Relaxed structures: bilayer CdI2O6

The layers stand free in vacuum.

One layer alone (2 Cd, 4 I and 12 O atoms), relaxed in r2SCAN+rVV10:
18
Lattice="5.5568 0 0 0 5.8724 0 0 0 30.24" pbc="T T F"
O 0.12 2.606 15.759
I 4.196 1.589 15.894
O 2.271 0.044 16.59
O 3.076 2.772 16.684
O 4.861 0.64 17.309
Cd 1.177 1.949 17.8
I 2.917 5.069 18.078
O 1.427 4.095 18.501
O 2.508 0.616 19.174
O 5.287 2.32 19.658
O 4.205 4.713 20.331
I 0.14 3.739 20.753
Cd 3.957 0.987 21.031
O 2.083 2.295 21.522
O 0.298 0.164 22.148
O 5.051 2.893 22.242
I 1.418 1.348 22.938
O 2.899 0.329 23.072
